Relaxed structures from a DFT study of rutile TiO2 with 2 Al for Ti and 1 O vacancy in 16 formula units; lowest arrangement found, (110) film at 0% biaxial strain

They can include metastable forms, forms that only their symmetry keeps from distorting, and reference structures, such as a clean host or a free molecule. Many lattices were held, and may come from another functional. Learned potentials proposed many of the starting structures, and made any amorphous part.

A crystal, started in the rutile structure (Al2Ti14O31), relaxed in PBEsol while clamped as a (110) film:
{"group": "Cm", "cell": {"a": 11.732, "b": 12.827, "c": 8.785, "beta": 131.88}, "sites": [["Al", "2a", 0.1229, 0, 0.4887], ["Al", "2a", 0.3659, 0, 0.4887], ["O", "2a", 0.0892, 0.5, 0.7049], ["O", "2a", 0.1163, 0, 0.7052], ["O", "2a", 0.1495, 0, 0.2987], ["O", "2a", 0.3368, 0, 0.6734], ["O", "2a", 0.3403, 0.5, 0.68], ["O", "2a", 0.4059, 0, 0.3145], ["O", "2a", 0.4088, 0.5, 0.3141], ["O", "4b", 0.0951, 0.2468, 0.1906], ["O", "4b", 0.1227, 0.3509, 0.4932], ["O", "4b", 0.1227, 0.1505, 0.4946], ["O", "4b", 0.125, 0.0967, 0.9954], ["O", "4b", 0.125, 0.4035, 0.0108], ["O", "4b", 0.15, 0.2499, 0.8002], ["O", "4b", 0.3454, 0.2501, 0.191], ["O", "4b", 0.3705, 0.4033, 0.9951], ["O", "4b", 0.3714, 0.3512, 0.4924], ["O", "4b", 0.3723, 0.1509, 0.4945], ["O", "4b", 0.3858, 0.0966, 0.0108], ["O", "4b", 0.4001, 0.2494, 0.8003], ["Ti", "2a", 0.0094, 0, 0.019], ["Ti", "2a", 0.1312, 0.5, 0.5477], ["Ti", "2a", 0.2614, 0.5, 0.0326], ["Ti", "2a", 0.2709, 0, 0.0325], ["Ti", "2a", 0.4171, 0.5, 0.5481], ["Ti", "2a", 0.4715, 0, 0.9432], ["Ti", "4b", 0.1179, 0.2481, 0.9951], ["Ti", "4b", 0.2413, 0.2455, 0.4934], ["Ti", "4b", 0.3687, 0.2518, 0.9958], ["Ti", "4b", 0.4915, 0.2499, 0.494]]}

A crystal, started in the rutile structure (Al2Ti14O31), relaxed in r2SCAN+rVV10 while clamped as a (110) film:
{"group": "Fmm2", "cell": {"a": 11.763, "b": 12.798, "c": 13.044}, "sites": [["Al", "8d", 0.1212, 0, 0.7566], ["O", "4a", 0, 0, 0.1607], ["O", "4a", 0, 0, 0.6645], ["O", "4a", 0, 0, 0.8515], ["O", "8b", 0.25, 0.25, 0.1012], ["O", "8b", 0.25, 0.25, 0.4059], ["O", "8c", 0, 0.2461, 0.906], ["O", "8c", 0, 0.2491, 0.6011], ["O", "8d", 0.2363, 0, 0.649], ["O", "8d", 0.2472, 0, 0.8441], ["O", "16e", 0.1195, 0.0966, 0.4952], ["O", "16e", 0.1245, 0.149, 0.2552], ["O", "16e", 0.1248, 0.1505, 0.7538], ["O", "16e", 0.1271, 0.0968, 0.0039], ["Ti", "4a", 0, 0, 0.5293], ["Ti", "4a", 0, 0, 0.9918], ["Ti", "8b", 0.25, 0.25, 0.2549], ["Ti", "8c", 0, 0.2447, 0.7551], ["Ti", "8d", 0.1427, 0, 0.2274], ["Ti", "8d", 0.2454, 0, 0.485], ["Ti", "16e", 0.1248, 0.2482, 0.0039]]}

A crystal, started in the rutile structure (Al2Ti14O31), relaxed in LDA while clamped as a (110) film:
{"group": "Fmm2", "cell": {"a": 11.649, "b": 12.712, "c": 12.949}, "sites": [["Al", "8d", 0.1213, 0, 0.757], ["O", "4a", 0, 0, 0.1604], ["O", "4a", 0, 0, 0.6643], ["O", "4a", 0, 0, 0.8524], ["O", "8b", 0.25, 0.25, 0.1014], ["O", "8b", 0.25, 0.25, 0.4058], ["O", "8c", 0, 0.2465, 0.906], ["O", "8c", 0, 0.2494, 0.6014], ["O", "8d", 0.2359, 0, 0.6481], ["O", "8d", 0.2486, 0, 0.8441], ["O", "16e", 0.1195, 0.0969, 0.4955], ["O", "16e", 0.1244, 0.1489, 0.255], ["O", "16e", 0.1249, 0.1506, 0.7541], ["O", "16e", 0.1273, 0.0969, 0.004], ["Ti", "4a", 0, 0, 0.5289], ["Ti", "4a", 0, 0, 0.993], ["Ti", "8b", 0.25, 0.25, 0.2543], ["Ti", "8c", 0, 0.2453, 0.7545], ["Ti", "8d", 0.143, 0, 0.2273], ["Ti", "8d", 0.2456, 0, 0.4857], ["Ti", "16e", 0.1248, 0.2485, 0.0036]]}
